Relaxed point defects in LuLiO2 (I41/amd)

Each is one defect in a periodic cell, named by the atoms that it adds and removes. Nearby atoms may have rearranged, and its site needn't be the most stable one. Unless it was free, the lattice is the bulk crystal's, which may come from another functional.

One O vacancy (Li18Lu18O35), relaxed in r2SCAN:
71
Lattice="0 0 9.9789 6.5332 6.5332 -4.9895 -6.5332 6.5332 4.9895" pbc="T T T"
Li 4.215 6.533 -2.357
O 2.171 4.327 -0.243
O 2.171 8.74 -0.243
Lu 0 4.337 0.009
Lu 4.345 4.347 -0.004
Li 2.175 6.533 0.003
Lu 0 8.729 0.009
Lu 4.345 8.72 -0.004
O 0 6.533 0.24
O 4.283 6.533 0.22
O 0 2.155 0.29
O 0 10.912 0.29
O 0 4.345 2.251
O 0 8.722 2.251
Lu 0 2.166 2.52
Li -2.167 4.344 2.492
Li 2.167 4.344 2.492
Lu 0 6.533 2.493
Lu 4.338 6.533 2.475
Li -2.167 8.722 2.492
Li 2.167 8.722 2.492
Lu 0 10.9 2.52
O -2.18 2.21 2.748
O 2.18 2.21 2.748
O -2.17 6.533 2.744
O 2.17 6.533 2.744
O -2.18 10.857 2.748
O 2.18 10.857 2.748
O -4.356 6.533 4.697
O 0 6.533 4.741
O 4.356 6.533 4.697
O 0 2.171 4.767
O 0 10.896 4.767
Li 0 0 4.998
Li -4.368 4.378 5.043
Li 0 4.38 5.004
Li 4.368 4.378 5.043
Lu -2.184 6.533 4.994
Lu 2.184 6.533 4.994
Li -4.368 8.688 5.043
Li 0 8.686 5.004
Li 4.368 8.688 5.043
O -2.172 4.362 5.25
O 2.172 4.362 5.25
O -2.172 8.704 5.25
O 2.172 8.704 5.25
O -2.166 2.174 7.217
O 2.166 2.174 7.217
O -2.166 10.893 7.217
O 2.166 10.893 7.217
O -2.2 6.533 7.261
O 2.2 6.533 7.261
Li 0 2.155 7.368
Li 0 10.912 7.368
Lu -2.169 4.34 7.49
Lu 2.169 4.34 7.49
Li 0 6.533 7.545
Lu -2.169 8.726 7.49
Lu 2.169 8.726 7.49
Li -4.215 6.533 7.622
O 0 0 7.676
O 0 4.366 7.736
O 0 8.7 7.736
O -2.171 4.327 9.736
O -2.171 8.74 9.736
Lu 0 0 9.926
Lu -4.345 4.347 9.975
Li -2.175 6.533 9.982
Lu -4.345 8.72 9.975
O -4.283 6.533 10.199
Lu -4.338 6.533 12.454
